Relaxed structures: Fm-3m CaSe(100) on P-3m1 SrZn2P2(0001)

5 cells of CaSe(100) on 6 of SrZn2P2(0001), with [011] along [11-20]; the film is strained by +1.0% and −2.8% in the plane and +0.5% along its normal. The learned potential PET-MAD placed the film on the substrate, for up to three pairs of terminations. DFT then relaxed up to 6 Å on each side of the interface, with the rest of the substrate held and the rest of the film rigid, and the same atoms of each slab alone.

The strained slab of Fm-3m CaSe(100) alone (35 Ca and 35 Se atoms), relaxed in r2SCAN+rVV10:
70
Lattice="4.0681 0 0 0 21.1382 0 0 0 32" pbc="T T F"
Se 1.038 0.54 7.064
Se 1.043 4.764 7.062
Se 1.041 8.993 7.061
Se 1.04 13.221 7.061
Se 1.041 17.448 7.063
Ca 3.069 2.652 7.177
Ca 3.076 6.879 7.177
Ca 3.074 11.107 7.177
Ca 3.077 15.335 7.176
Ca 3.072 19.563 7.177
Ca 1.038 0.536 10.037
Ca 1.04 4.764 10.036
Ca 1.04 8.992 10.037
Ca 1.04 13.219 10.037
Ca 1.04 17.447 10.036
Se 3.073 2.65 10.08
Se 3.073 6.878 10.08
Se 3.073 11.106 10.079
Se 3.073 15.335 10.078
Se 3.072 19.561 10.08
Se 1.041 0.538 13.023
Ca 3.075 2.652 13.023
Se 1.041 4.766 13.023
Ca 3.075 6.88 13.023
Se 1.041 8.994 13.023
Ca 3.075 11.107 13.023
Se 1.041 13.221 13.023
Ca 3.075 15.335 13.023
Se 1.041 17.449 13.023
Ca 3.075 19.563 13.023
Ca 1.041 0.538 15.998
Se 3.075 2.652 15.998
Ca 1.041 4.766 15.998
Se 3.075 6.88 15.998
Ca 1.041 8.994 15.998
Se 3.075 11.107 15.998
Ca 1.041 13.221 15.998
Se 3.075 15.335 15.998
Ca 1.041 17.449 15.998
Se 3.075 19.563 15.998
Se 1.041 0.538 18.972
Ca 3.075 2.652 18.972
Se 1.041 4.766 18.972
Ca 3.075 6.88 18.972
Se 1.041 8.994 18.972
Ca 3.075 11.107 18.972
Se 1.041 13.221 18.972
Ca 3.075 15.335 18.972
Se 1.041 17.449 18.972
Ca 3.075 19.563 18.972
Se 3.074 2.652 21.918
Se 3.074 6.88 21.918
Se 3.074 11.107 21.918
Se 3.074 15.335 21.918
Se 3.074 19.563 21.918
Ca 1.044 0.54 21.957
Ca 1.044 4.768 21.957
Ca 1.044 8.995 21.957
Ca 1.044 13.223 21.957
Ca 1.044 17.451 21.957
Ca 3.076 2.652 24.822
Ca 3.076 6.879 24.822
Ca 3.076 11.107 24.822
Ca 3.076 15.335 24.822
Ca 3.076 19.562 24.822
Se 1.041 0.538 24.939
Se 1.041 4.765 24.939
Se 1.041 8.993 24.939
Se 1.041 13.221 24.939
Se 1.041 17.448 24.939
